Relaxed crystal structures

Zr5Pb3 (P63/mcm), relaxed in PBEsol:
{"group": "P6_3/mcm", "cell": {"a": 8.548, "c": 5.796}, "sites": [["Zr", "4d", "1/3", "2/3", 0], ["Zr", "6g", 0.2463, 0, 0.25], ["Pb", "6g", 0.609, 0, 0.25]]}
